Relaxed structures from a DFT study of interstitial H near the interface of Si4O5N2 on Si(001)

They can include metastable forms and reference structures, such as a clean host or a free molecule. Learned potentials proposed many of the starting structures, and made any amorphous part.

A periodic cell (H13N44O108Si308, charge -1), relaxed in HSE06:
473
Lattice="11.5491 11.5491 0 -11.5491 11.5491 0 -0.5436 -0.5228 28.8671" pbc="T T T"
O -0.661 7.306 0.18
O -0.646 18.828 0.156
O -11.168 11.357 0.336
O 0.377 11.356 0.335
O -8.258 11.322 0.359
O 3.291 11.322 0.354
Si -1.264 11.426 0.531
Si 10.289 11.421 0.525
Si -2.267 3.831 0.579
O 5.129 6.033 0.612
Si -6.616 11.253 0.639
Si 4.933 11.251 0.635
Si -2.257 15.38 0.57
O 5.13 17.581 0.621
Si 2.185 3.562 0.671
Si -6.987 7.543 0.684
Si 4.557 7.544 0.673
Si 2.178 15.115 0.669
Si -6.382 14.836 0.836
Si 5.16 14.838 0.834
Si -2.1 7.46 1.016
Si -2.084 18.997 0.996
Si 2.264 19.135 1.048
Si 2.26 7.587 1.05
Si -9.716 11.355 1.147
Si 1.833 11.353 1.143
Si -1.99 13.343 1.838
Si 9.555 13.339 1.836
O -5.999 8.076 1.864
O 5.546 8.076 1.854
Si 1.791 5.523 2.05
Si -2.004 9.584 1.986
Si 9.55 9.574 1.974
Si -6.095 16.788 2.048
Si 1.789 17.073 2.05
Si -6.071 13.01 2.146
Si 5.474 13.01 2.141
Si 5.454 16.784 2.055
Si -2.176 5.518 2.23
Si 1.834 13.38 2.249
Si -2.171 17.065 2.223
Si -6.021 9.667 2.303
Si 5.527 9.665 2.299
Si -9.713 13.381 2.253
Si 1.809 9.426 2.403
Si 1.808 20.974 2.401
Si -3.973 13.271 3.275
Si 7.574 13.269 3.273
Si -0.198 1.861 3.427
Si -4.163 5.598 3.424
Si -0.155 5.558 3.439
Si 7.612 9.648 3.396
Si -3.94 9.653 3.406
Si -0.196 13.411 3.429
Si -4.161 17.148 3.417
Si -0.155 17.108 3.439
Si 3.644 5.563 3.525
Si -0.217 9.457 3.534
Si 3.642 17.11 3.526
Si -0.218 21.003 3.53
Si -7.853 13.272 3.646
Si 3.694 13.273 3.643
Si -7.865 9.567 3.753
Si 3.685 9.569 3.753
Si -4.053 7.606 4.711
Si 7.497 7.605 4.707
Si -4.054 15.198 4.741
Si 7.494 15.195 4.744
Si -0.195 7.497 4.823
Si 11.361 11.448 4.793
Si -3.97 11.485 4.829
Si -0.186 11.45 4.796
Si 7.579 11.481 4.824
Si -0.196 19.045 4.823
Si -0.174 3.704 4.871
Si 3.697 7.516 4.885
Si -7.85 15.234 4.927
Si 3.698 15.233 4.928
Si -0.173 15.254 4.872
Si 3.696 19.064 4.886
Si -7.908 11.448 5.064
Si 3.641 11.449 5.063
Si -2.144 7.53 6.141
Si -2.145 19.079 6.14
Si -2.137 3.699 6.169
Si 1.746 3.682 6.244
Si 1.736 7.535 6.194
Si -5.908 7.555 6.19
Si 5.642 7.556 6.189
Si -5.892 11.425 6.23
Si -2.073 11.444 6.198
Si 5.658 11.425 6.227
Si 9.475 11.443 6.195
Si -5.904 15.221 6.222
Si -2.137 15.248 6.169
Si 1.746 15.232 6.245
Si 5.644 15.22 6.223
Si 1.734 19.082 6.194
Si -9.883 11.434 6.261
Si 1.668 11.436 6.263
Si -2.126 5.628 7.543
Si -2.101 9.478 7.511
Si 1.714 9.476 7.541
Si 9.447 9.478 7.509
Si -2.128 17.177 7.542
Si 1.712 21.023 7.54
Si 1.726 1.779 7.617
Si -5.897 5.626 7.556
Si 1.749 5.628 7.581
Si -5.927 9.48 7.556
Si 5.622 9.482 7.555
Si -5.921 13.315 7.598
Si -2.092 13.341 7.574
Si 1.727 13.331 7.62
Si 5.628 13.314 7.597
Si 9.456 13.34 7.573
Si -5.899 17.176 7.554
Si 1.749 17.178 7.584
Si -4.009 5.631 8.947
Si -0.189 5.633 8.925
Si 3.703 5.634 8.916
Si -7.895 9.494 8.871
Si -4.004 9.489 8.909
Si -0.187 9.487 8.902
Si 3.656 9.499 8.873
Si 7.545 9.492 8.908
Si -7.865 13.299 8.922
Si -4.008 13.305 8.942
Si 3.685 13.303 8.924
Si 7.54 13.307 8.942
Si -4.012 17.18 8.946
Si -0.192 17.182 8.925
Si 3.704 17.182 8.917
Si -0.189 21.035 8.902
Si -0.183 1.779 8.958
Si -0.182 13.329 8.96
Si -0.169 -0.162 10.31
Si -4.018 3.683 10.268
Si -0.165 3.697 10.289
Si -7.879 7.595 10.254
Si -4.006 7.582 10.277
Si -0.165 7.59 10.268
Si 3.667 7.599 10.252
Si 7.539 7.584 10.273
Si -7.879 11.377 10.285
Si -4.016 11.388 10.318
Si -0.166 11.388 10.311
Si 3.672 11.385 10.288
Si 7.535 11.391 10.318
Si -7.857 15.225 10.256
Si -4.018 15.23 10.267
Si -0.166 15.248 10.291
Si 3.695 15.229 10.261
Si -0.168 19.137 10.269
Si -2.102 3.645 11.605
Si 1.78 3.659 11.628
Si -2.075 7.608 11.623
Si 1.755 7.564 11.649
Si -5.952 7.659 11.603
Si 5.594 7.667 11.598
Si -5.939 15.229 11.614
Si -2.104 15.195 11.608
Si 1.78 15.211 11.63
Si 5.614 15.241 11.622
Si 1.754 19.107 11.647
Si -2.081 19.157 11.62
Si -9.778 11.376 11.681
Si -5.97 11.383 11.661
Si -2.084 11.393 11.678
Si 1.773 11.38 11.684
Si 5.583 11.398 11.664
Si 9.464 11.397 11.681
Si -2.054 5.611 12.826
Si -5.99 5.698 12.842
Si 5.556 5.694 12.819
Si -2.056 17.164 12.829
Si 1.765 5.589 12.949
Si -2.086 1.768 13.048
Si -9.791 13.303 13.05
Si -5.974 13.308 13.006
Si -2.095 13.313 13.044
Si 5.592 13.324 13.014
Si 1.769 17.138 12.957
Si -9.738 9.457 13.07
Si -5.909 9.514 13.108
Si -2.085 9.494 13.07
Si 1.814 9.464 13.077
Si 5.629 9.528 13.103
Si 9.452 9.493 13.067
Si 1.758 13.309 13.051
Si -4.01 5.782 14.033
Si -4.022 17.322 14.02
Si -0.204 5.429 14.231
Si -0.203 16.987 14.238
Si 3.718 5.673 14.271
Si 3.714 17.225 14.296
Si -0.168 1.71 14.433
Si -0.139 9.417 14.395
Si -4.058 13.271 14.367
Si -0.175 13.26 14.428
Si 7.511 13.302 14.383
Si -7.863 13.362 14.422
Si 3.694 13.372 14.415
Si -0.148 20.961 14.383
Si -7.82 9.451 14.505
Si 3.73 9.463 14.517
Si -3.967 9.611 14.517
Si 7.564 9.629 14.511
Si -4.169 3.887 15.305
Si -4.211 15.408 15.265
Si -0.115 7.349 15.505
Si -0.117 18.908 15.52
Si -3.965 7.531 15.599
Si -4.006 19.088 15.57
Si 3.613 3.821 15.711
Si 3.633 15.362 15.731
Si -0.241 3.616 15.827
Si 3.765 7.459 15.833
Si -11.731 11.304 15.788
Si -0.173 11.319 15.799
Si -7.801 11.438 15.787
Si 3.754 11.467 15.794
Si -0.257 15.164 15.822
Si -7.786 7.471 15.857
Si -3.914 11.532 16.042
Si 7.633 11.553 16.043
Si -2.481 15.399 16.736
Si -2.432 3.887 16.784
Si -2.01 7.062 16.821
Si -5.924 15.982 16.77
Si 5.645 16.006 16.786
Si -2.058 18.613 16.764
Si -5.734 6.804 16.936
Si 5.796 6.784 16.926
Si 1.712 6.91 16.886
H 1.74 13.294 16.912
Si 1.709 18.417 16.897
Si -9.789 11.685 16.989
Si 1.765 11.794 16.977
H -9.815 13.183 16.996
Si 1.721 15.927 17.039
Si 1.724 4.373 17.06
Si -5.963 11.481 17.291
Si 5.592 11.559 17.298
N -2.26 16.963 17.41
N -2.14 5.424 17.481
Si -1.858 11.52 17.47
Si 9.682 11.496 17.46
O -3.256 14.288 17.746
O -3.229 2.771 17.769
O 1.424 8.037 18.042
O -6.18 10.076 18.172
O 5.39 10.172 18.195
O 1.393 19.341 18.22
O -5.516 15.467 18.308
O 6.065 15.529 18.334
N -1.719 7.654 18.428
O -2.092 10.243 18.433
O 9.468 10.209 18.425
N -5.896 12.857 18.407
N 5.658 12.942 18.409
N -1.801 19.171 18.399
O -1.323 1.091 18.522
O 2.051 3.597 18.465
O -5.218 6.974 18.485
O 6.297 6.969 18.482
O -1.299 12.668 18.533
O 2.009 15.314 18.541
Si -4.656 14.117 18.58
Si 6.922 14.175 18.6
Si -1.867 17.552 18.947
Si -1.709 6.033 19.03
Si -9.697 11.436 19.323
Si 1.85 11.584 19.309
Si -2.137 8.956 19.416
Si -2.17 20.478 19.407
O -8.117 8.625 19.542
O 3.403 8.763 19.47
Si -7.106 9.9 19.521
Si 4.424 10.004 19.515
O -0.438 16.997 19.469
O -0.313 5.528 19.604
Si 1.781 8.487 19.56
N -7.98 11.394 19.575
N 3.567 11.516 19.572
Si 1.825 19.888 19.672
Si -7.01 12.822 19.77
Si 4.55 12.923 19.776
N 1.048 1.389 19.886
Si -4.358 7.052 19.867
N 1.046 13.102 19.914
Si -4.421 18.621 19.872
Si -0.674 1.273 20.023
Si 1.902 2.955 19.966
N -3.723 8.665 20
N 7.791 8.672 20.006
N -10.35 9.942 20.032
N 1.169 10.105 19.96
Si -0.674 12.905 20.034
Si 1.931 14.632 20.017
N -3.013 5.946 20.13
O -4.149 13.836 20.08
O 7.413 13.871 20.099
N -3.08 17.48 20.126
O 1.271 7.309 20.506
N -8.075 14.002 20.525
N 3.488 14.113 20.568
O -1.169 9.102 20.748
O 1.354 18.641 20.679
O -1.169 20.542 20.734
O -6.121 9.678 20.778
O 5.395 9.736 20.782
O -3.982 11.226 20.831
O 7.546 11.251 20.811
Si 0.427 17.26 20.819
O -1.402 2.424 20.901
O 1.204 4.08 20.861
H -5.374 6.831 20.9
H 6.122 6.852 20.914
O 10.609 11.486 20.882
O -0.907 11.605 20.948
O -1.41 14.077 20.89
Si 0.621 5.734 21.037
O 1.317 15.866 20.97
Si -4.522 9.718 21.062
Si 6.993 9.751 21.055
Si -0.068 10.239 21.147
Si -4.507 12.715 21.22
Si 7.049 12.744 21.228
Si -0.086 21.703 21.16
N -6.184 12.674 21.322
N 5.368 12.741 21.326
Si -2.524 5.644 21.748
Si -2.555 17.203 21.733
Si -7.682 13.128 22.039
N -0.818 17.436 22.032
N -0.846 5.897 22.089
H 1.624 5.872 22.135
H -8.639 12.019 22.075
H 2.899 12.087 22.063
Si 3.878 13.177 22.059
O -2.92 4.135 22.194
O -2.928 15.711 22.226
Si -2.29 2.659 22.256
Si -2.308 14.224 22.258
O -3.569 13.213 22.437
O 7.989 13.198 22.453
O -3.518 6.629 22.591
O -4.251 9.229 22.594
O 7.275 9.261 22.588
O 0.593 10.366 22.637
O -3.486 18.24 22.561
O -10.999 10.344 22.654
Si -4.354 7.785 23.321
Si 7.191 7.816 23.313
O -5.949 7.43 23.382
O 5.606 7.431 23.378
O -1.404 2.436 23.579
O -7.601 13.571 23.611
O 3.945 13.59 23.638
O -1.402 13.983 23.567
H 1.486 5.381 23.683
H 1.25 16.313 23.72
Si -0.614 17.723 23.721
Si -0.644 6.172 23.76
O -0.86 7.768 24.098
Si -10.554 10.883 24.146
Si 1.004 10.87 24.143
O -0.776 19.304 24.082
N 0.831 17.015 24.311
H -4.491 4.376 24.381
N 0.783 5.481 24.411
O -8.346 8.088 24.357
O 3.197 8.067 24.37
O -9.058 11.495 24.37
O 2.497 11.493 24.369
H -4.496 15.934 24.35
O -1.932 5.524 24.528
O -1.929 17.099 24.455
O 0.021 0.529 24.605
O 0.023 12.069 24.597
Si -6.864 7.518 24.708
Si 4.684 7.509 24.705
Si -1.071 1.661 24.945
N -3.766 7.747 24.936
Si -7.983 12.604 24.896
Si 3.571 12.592 24.908
Si -1.072 13.196 24.935
N -3.75 19.306 24.918
N 0.859 9.466 25.118
N 0.863 21.033 25.125
N -4.466 4.955 25.207
N -4.454 16.505 25.181
Si -3.198 6.097 25.344
Si -3.19 17.65 25.313
O -6.966 6.041 25.405
O 4.597 6.026 25.389
Si -0.672 8.751 25.362
O -6.665 11.825 25.432
O 4.896 11.819 25.427
Si -0.658 20.306 25.355
O -1.782 9.912 25.505
O 9.765 9.902 25.473
Si -9.377 8.495 25.558
Si 2.171 8.488 25.576
O -2.346 12.467 25.623
O 9.207 12.463 25.625
N -6.204 8.634 25.841
N 5.353 8.623 25.837
O -0.541 2.752 26.002
Si 1.313 5.565 26.023
Si -4.521 8.841 26.046
Si 7.033 8.839 26.041
N -4.302 10.564 26.047
N 7.254 10.56 26.045
O -0.53 14.301 25.976
Si 1.323 17.092 25.963
O -8.521 13.536 26.107
O 3.031 13.51 26.127
Si -5.836 5.159 26.196
Si -5.825 16.697 26.183
O 1.786 18.616 26.225
O 1.836 7.078 26.304
Si -2.673 11.024 26.28
Si 8.885 11.018 26.269
O 2.449 16.014 26.394
O 2.456 4.497 26.459
O -0.658 7.902 26.737
O -8.625 9.364 26.682
O 2.938 9.398 26.661
Si -5.651 11.474 26.663
Si 5.908 11.474 26.663
O -0.665 19.454 26.724
N -6.465 15.232 26.815
N 5.074 15.235 26.818
N -2.695 17.722 26.936
N -2.711 6.185 26.971
Si -8.163 14.85 27.02
Si 3.383 14.841 27.017
N -0.025 16.789 27
N -0.033 5.247 27.052
Si -7.125 9.107 27.193
Si 4.426 9.111 27.185
O -5.097 12.851 27.316
O 6.453 12.856 27.312
Si -0.419 15.148 27.34
Si -0.423 3.602 27.36
Si -1.118 6.515 27.444
O -5.262 17.583 27.435
Si -1.105 18.054 27.419
O -5.279 6.042 27.451
O -4.134 8.398 27.568
O 7.435 8.386 27.554
N -6.482 10.547 27.894
N 5.077 10.546 27.893
O -2.358 11.037 27.877
O 9.207 11.013 27.864
Si -5.498 14.303 27.945
Si 6.047 14.305 27.945
Si -3.931 18.354 27.945
Si -3.951 6.819 27.966
O 4.346 7.912 28.249
O 0.682 14.393 28.237
O 0.679 2.838 28.25
O -1.713 3.558 28.299
O -7.196 7.909 28.26
O -1.708 15.115 28.28
O -4.16 3.432 28.534
O -4.151 14.978 28.527
H 1.185 7.301 28.568
H 1.203 18.84 28.557
N -8.38 14.527 28.735
N 3.161 14.541 28.733
